Relaxed point defects in Ba2AlLiO4 (Cmc21)

Each is one defect in a periodic cell, named by the atoms that it adds and removes. Nearby atoms may have rearranged, and its site needn't be the most stable one. Unless it was free, the lattice is the bulk crystal's, which may come from another functional.

F in place of one O atom (Al8Ba16FLi8O31, charge +1), relaxed in r2SCAN:
64
Lattice="-2.8788 5.5846 -7.4662 -2.8788 -5.5846 -7.4662 -11.5153 0 0" pbc="T T T"
O -8.624 1.432 -11.907
O -14.414 1.458 -11.913
Ba -11.51 0.704 -11.772
Ba -5.778 0.677 -11.749
Ba -8.637 -1.109 -10.752
Ba -14.396 -1.068 -10.73
O -11.487 -1.752 -10.438
O -5.728 -1.757 -10.431
Al -14.425 2.094 -10.262
Al -8.641 2.058 -10.252
O -13.01 1.435 -9.463
O -10.06 1.384 -9.459
O -4.301 1.392 -9.456
O -7.245 1.365 -9.441
Li -8.614 -3.389 -8.652
Li -14.342 -3.375 -8.642
Li -11.53 2.232 -8.638
Li -5.779 2.201 -8.633
O -8.613 -1.429 -8.183
O -11.507 4.148 -8.161
O -5.766 4.147 -8.152
O -14.247 -1.386 -8.111
Ba -11.478 -0.637 -8.113
Ba -5.834 -0.685 -8.039
Ba -14.4 4.892 -8.018
Ba -8.662 4.866 -8.017
Ba -11.493 -4.515 -7.016
Ba -5.799 -4.508 -6.998
Ba -8.654 1.117 -6.982
Ba -2.925 1.18 -7.029
O -8.654 -3.833 -6.709
O -2.867 -3.831 -6.688
O -11.551 1.743 -6.688
O -5.774 1.74 -6.704
Al -2.96 -2.106 -6.552
Al -8.659 -2.065 -6.534
Al -11.53 3.51 -6.508
Al -5.767 3.503 -6.507
O -10.1 -1.37 -5.781
F -13.01 -1.543 -5.667
O -7.253 -1.404 -5.707
O -4.24 -1.35 -5.686
O -4.341 4.148 -5.715
O -12.924 4.231 -5.72
O -10.126 4.182 -5.694
O -7.167 4.208 -5.718
Li -11.426 -2.244 -4.872
Li -5.754 -2.207 -4.898
Li -8.635 3.381 -4.896
Li -2.846 3.365 -4.898
O -8.638 1.43 -4.428
O -2.779 1.401 -4.431
Ba -5.761 0.698 -4.289
Ba -11.463 0.762 -4.236
Ba -8.611 -1.101 -3.259
Ba -2.923 -1.083 -3.173
O -5.75 -1.758 -2.961
O -11.575 -1.722 -3.009
Al -8.611 2.068 -2.78
Al -2.844 2.063 -2.785
O -10.018 1.387 -1.976
O -7.209 1.365 -1.995
O -4.257 1.355 -2.011
O -1.449 1.411 -1.939

F in place of one O atom (Al8Ba16FLi8O31, charge -1), loosely relaxed in r2SCAN:
64
Lattice="-2.8788 5.5846 -7.4662 -2.8788 -5.5846 -7.4662 -11.5153 0 0" pbc="T T T"
O -12.981 -1.347 -13.083
O -8.629 1.415 -11.916
Ba -5.801 0.726 -11.829
O -14.182 1.347 -11.83
Ba -11.54 0.669 -11.729
Ba -14.484 -1.101 -10.658
Ba -8.619 -1.108 -10.736
O -11.424 -1.777 -10.395
O -5.764 -1.707 -10.435
Al -8.635 2.05 -10.27
Al -11.444 -3.538 -10.201
Al -14.389 2.064 -10.24
O -7.26 1.315 -9.464
O -4.283 1.298 -9.506
O -10.06 1.396 -9.485
O -7.123 -4.135 -9.34
O -13.009 1.51 -9.307
Li -14.415 -3.432 -8.669
Li -5.771 2.155 -8.712
Li -8.632 -3.369 -8.601
Li -11.464 2.228 -8.579
O -5.809 4.082 -8.228
O -14.24 -1.513 -8.077
O -8.636 -1.437 -8.141
O -11.452 4.174 -8.13
Ba -5.779 -0.769 -8.005
Ba -11.564 -0.677 -7.995
Ba -14.358 4.817 -8.037
Ba -8.64 4.88 -8.039
Ba -5.797 -4.576 -7.014
Ba -8.623 1.089 -7.02
Ba -2.979 1.093 -6.988
Ba -11.447 -4.471 -6.935
O -3.295 -4.025 -6.894
O -8.705 -3.842 -6.671
O -5.787 1.699 -6.744
O -11.294 1.792 -6.694
Al -5.773 3.464 -6.571
Al -8.68 -2.08 -6.491
Al -11.453 3.531 -6.481
Al -2.839 -2.322 -6.449
O -4.221 -1.367 -5.76
O -4.374 4.186 -5.801
O -10.101 -1.394 -5.712
O -7.256 -1.435 -5.687
O -12.913 4.124 -5.708
O -7.167 4.144 -5.746
F -12.915 -0.386 -5.643
Li -11.641 -2.209 -4.929
Li -5.707 -2.226 -4.935
Li -8.618 3.361 -4.873
Li -2.944 3.397 -4.928
O -3.215 1.537 -4.457
O -8.586 1.422 -4.398
Ba -5.761 0.672 -4.289
Ba -11.289 0.85 -4.244
Ba -2.801 -1.037 -3.333
Ba -8.611 -1.165 -3.236
O -11.587 -1.758 -3.018
O -5.76 -1.77 -2.976
Al -2.929 2.11 -2.825
O -1.428 1.431 -2.242
O -7.163 1.328 -1.977
O -9.961 1.364 -1.915

F in place of one O atom (Al8Ba16FLi8O31, atomic moments summing to 0.4 μB), relaxed in r2SCAN:
64
Lattice="-2.8788 5.5846 -7.4662 -2.8788 -5.5846 -7.4662 -11.5153 0 0" pbc="T T T"
O -14.379 1.448 -11.904
O -8.656 1.442 -11.878
Ba -11.499 0.724 -11.76
Ba -5.761 0.681 -11.768
Ba -14.378 -1.092 -10.741
Ba -8.637 -1.074 -10.67
O -11.466 -1.719 -10.458
O -5.807 -1.792 -10.415
Al -14.395 2.078 -10.254
Al -8.626 2.066 -10.226
O -4.279 1.377 -9.464
O -12.991 1.402 -9.446
O -10.044 1.435 -9.411
O -7.218 1.378 -9.441
Li -14.409 -3.369 -8.647
Li -8.623 -3.389 -8.638
Li -5.743 2.123 -8.622
Li -11.532 2.236 -8.624
O -14.401 -1.427 -8.171
O -8.634 -1.432 -8.145
F -5.71 4.004 -8.149
O -11.558 4.185 -8.142
Ba -5.761 -0.756 -7.999
Ba -11.514 -0.671 -8.032
Ba -14.306 4.919 -8.038
Ba -8.742 4.909 -8.039
Ba -11.515 -4.429 -6.991
Ba -8.64 1.098 -6.998
Ba -2.876 1.094 -7.001
Ba -5.759 -4.538 -6.936
O -5.734 1.716 -6.765
O -8.695 -3.828 -6.691
O -2.821 -3.836 -6.705
O -11.533 1.76 -6.704
Al -8.655 -2.071 -6.502
Al -2.863 -2.078 -6.53
Al -11.529 3.522 -6.494
Al -5.742 3.409 -6.24
O -7.19 4.364 -5.933
O -4.303 4.366 -5.897
O -12.991 -1.368 -5.72
O -10.047 -1.351 -5.706
O -7.24 -1.426 -5.692
O -4.273 -1.441 -5.709
O -12.927 4.173 -5.659
O -10.112 4.185 -5.702
Li -11.515 -2.183 -4.895
Li -5.759 -2.209 -4.869
Li -8.566 3.414 -4.945
Li -2.948 3.371 -4.898
O -8.637 1.443 -4.447
O -2.877 1.39 -4.416
Ba -11.516 0.728 -4.293
Ba -5.767 0.688 -4.29
Ba -8.634 -1.076 -3.277
Ba -2.896 -1.12 -3.337
O -11.541 -1.741 -2.966
O -5.703 -1.761 -2.933
Al -2.9 2.025 -2.759
Al -8.617 2.098 -2.805
O -1.484 1.344 -1.959
O -10.046 1.446 -2.013
O -7.249 1.378 -1.968
O -4.258 1.279 -1.92

F in place of one O atom (Al8Ba16FLi8O31, charge +1), relaxed in HSE06:
64
Lattice="-2.8788 5.5846 -7.4662 -2.8788 -5.5846 -7.4662 -11.5153 0 0" pbc="T T T"
O -8.628 1.428 -11.905
O -14.404 1.459 -11.915
Ba -11.51 0.703 -11.772
Ba -5.779 0.68 -11.756
Ba -8.637 -1.1 -10.762
Ba -14.397 -1.052 -10.736
O -11.484 -1.756 -10.431
O -5.731 -1.759 -10.421
Al -14.42 2.086 -10.259
Al -8.641 2.05 -10.247
O -13.004 1.425 -9.461
O -10.06 1.37 -9.459
O -4.299 1.384 -9.456
O -7.246 1.354 -9.437
Li -8.613 -3.397 -8.654
Li -14.34 -3.382 -8.646
Li -11.526 2.23 -8.637
Li -5.779 2.194 -8.632
O -8.61 -1.43 -8.186
O -5.764 4.149 -8.156
O -11.502 4.152 -8.163
O -14.252 -1.383 -8.116
Ba -11.472 -0.632 -8.118
Ba -5.845 -0.68 -8.04
Ba -14.4 4.898 -8.015
Ba -8.667 4.869 -8.016
Ba -11.496 -4.518 -7.019
Ba -5.8 -4.513 -6.999
Ba -8.656 1.107 -6.981
Ba -2.928 1.169 -7.036
O -8.652 -3.831 -6.704
O -2.871 -3.827 -6.685
O -11.547 1.747 -6.681
O -5.774 1.742 -6.695
Al -2.971 -2.101 -6.556
Al -8.658 -2.062 -6.534
Al -11.527 3.517 -6.507
Al -5.768 3.508 -6.509
O -10.097 -1.362 -5.785
F -13.016 -1.543 -5.667
O -7.256 -1.393 -5.706
O -4.249 -1.342 -5.691
O -12.924 4.237 -5.723
O -10.122 4.193 -5.696
O -7.167 4.218 -5.721
O -4.343 4.153 -5.715
Li -11.42 -2.239 -4.87
Li -5.76 -2.205 -4.895
Li -8.634 3.385 -4.896
Li -2.846 3.373 -4.895
O -8.636 1.425 -4.433
O -2.781 1.402 -4.43
Ba -5.762 0.698 -4.289
Ba -11.463 0.764 -4.228
Ba -8.611 -1.097 -3.26
Ba -2.93 -1.068 -3.172
O -5.752 -1.764 -2.951
O -11.569 -1.727 -3
Al -8.609 2.061 -2.783
Al -2.842 2.06 -2.781
O -4.256 1.344 -2.013
O -10.017 1.376 -1.982
O -7.206 1.354 -2.001
O -1.448 1.401 -1.937

F in place of one O atom (Al8Ba16FLi8O31, atomic moments summing to 0.4 μB), relaxed in HSE06:
64
Lattice="-2.8788 5.5846 -7.4662 -2.8788 -5.5846 -7.4662 -11.5153 0 0" pbc="T T T"
O -14.309 1.402 -11.887
O -8.638 1.433 -11.918
Ba -11.542 0.693 -11.766
Ba -5.765 0.711 -11.782
Ba -8.63 -1.083 -10.756
Ba -14.428 -1.083 -10.672
O -11.483 -1.773 -10.425
O -5.734 -1.752 -10.41
Al -8.634 2.064 -10.266
Al -14.407 2.06 -10.248
O -10.051 1.393 -9.469
O -4.264 1.302 -9.445
O -12.991 1.443 -9.41
O -7.251 1.357 -9.446
Li -5.756 2.172 -8.659
Li -14.352 -3.401 -8.624
Li -8.63 -3.383 -8.641
Li -11.501 2.233 -8.616
O -8.645 -1.426 -8.172
O -5.769 4.129 -8.172
O -11.481 4.16 -8.151
O -14.18 -1.487 -8.068
Ba -11.486 -0.642 -8.106
Ba -5.836 -0.705 -8.025
Ba -14.375 4.858 -8.021
Ba -8.626 4.883 -8.028
Ba -11.466 -4.52 -6.997
Ba -5.745 -4.525 -7.012
Ba -8.644 1.103 -6.992
Ba -2.92 1.086 -7.006
O -3.041 -3.906 -6.77
O -8.69 -3.839 -6.702
O -5.782 1.729 -6.71
O -11.461 1.761 -6.675
Al -8.685 -2.073 -6.523
Al -11.497 3.523 -6.496
Al -5.77 3.492 -6.525
Al -2.923 -2.157 -6.435
O -10.125 -1.403 -5.759
O -4.293 -1.265 -5.789
F -12.984 -1.001 -5.752
O -7.283 -1.407 -5.697
O -12.914 4.195 -5.713
O -10.111 4.227 -5.682
O -7.169 4.182 -5.723
O -4.361 4.168 -5.731
Li -11.536 -2.233 -4.873
Li -5.744 -2.191 -4.924
Li -8.641 3.378 -4.888
Li -2.88 3.384 -4.899
O -8.658 1.417 -4.432
O -2.924 1.443 -4.439
Ba -5.729 0.704 -4.299
Ba -11.449 0.761 -4.241
Ba -8.614 -1.105 -3.257
Ba -2.885 -1.07 -3.208
O -11.583 -1.754 -2.99
O -5.749 -1.75 -2.97
Al -8.609 2.045 -2.777
Al -2.868 2.068 -2.788
O -9.996 1.34 -1.959
O -7.196 1.343 -2.011
O -1.428 1.402 -2.044
O -4.253 1.391 -1.946

F in place of one O atom (Al8Ba16FLi8O31, charge -1), loosely relaxed in HSE06:
64
Lattice="-2.8788 5.5846 -7.4662 -2.8788 -5.5846 -7.4662 -11.5153 0 0" pbc="T T T"
O -12.977 -1.343 -13.086
O -8.634 1.412 -11.92
Ba -5.808 0.729 -11.828
O -14.177 1.335 -11.828
Ba -11.548 0.664 -11.724
Ba -14.495 -1.089 -10.664
Ba -8.627 -1.096 -10.736
O -11.43 -1.78 -10.383
O -5.773 -1.712 -10.428
Al -8.639 2.046 -10.272
Al -14.386 2.057 -10.236
O -7.264 1.31 -9.467
O -4.284 1.288 -9.506
O -10.059 1.385 -9.485
O -7.121 -4.148 -9.337
O -13.007 1.499 -9.301
Li -14.418 -3.437 -8.673
Li -5.773 2.152 -8.714
Li -8.627 -3.374 -8.599
Li -11.462 2.222 -8.576
O -5.797 4.087 -8.234
O -14.26 -1.509 -8.087
O -8.636 -1.433 -8.146
O -11.444 4.179 -8.138
Ba -5.792 -0.761 -8.008
Ba -11.576 -0.675 -7.993
Ba -14.351 4.825 -8.031
Ba -8.628 4.883 -8.042
Ba -5.799 -4.578 -7.016
Ba -8.631 1.083 -7.025
Ba -2.995 1.079 -6.987
Ba -11.428 -4.475 -6.936
O -3.306 -4.024 -6.894
O -8.699 -3.836 -6.662
O -5.798 1.701 -6.739
O -11.274 1.799 -6.687
Al -5.778 3.47 -6.574
Al -2.85 -2.318 -6.457
Al -8.674 -2.072 -6.493
Al -11.449 3.537 -6.487
O -4.233 -1.366 -5.766
O -4.375 4.187 -5.805
O -10.092 -1.387 -5.714
O -7.255 -1.416 -5.687
O -12.912 4.135 -5.716
O -7.17 4.152 -5.749
F -12.904 -0.398 -5.642
Li -11.622 -2.207 -4.915
Li -5.715 -2.222 -4.93
Li -8.617 3.364 -4.868
Li -2.942 3.399 -4.929
O -3.23 1.536 -4.46
O -8.587 1.417 -4.398
Ba -5.756 0.673 -4.286
Ba -11.278 0.851 -4.242
Ba -2.787 -1.027 -3.333
Ba -8.603 -1.151 -3.239
O -11.578 -1.761 -3
O -5.759 -1.771 -2.967
Al -2.932 2.101 -2.826
Al -8.564 2.041 -2.733
O -1.423 1.424 -2.255
O -7.158 1.324 -1.979
O -9.962 1.355 -1.918
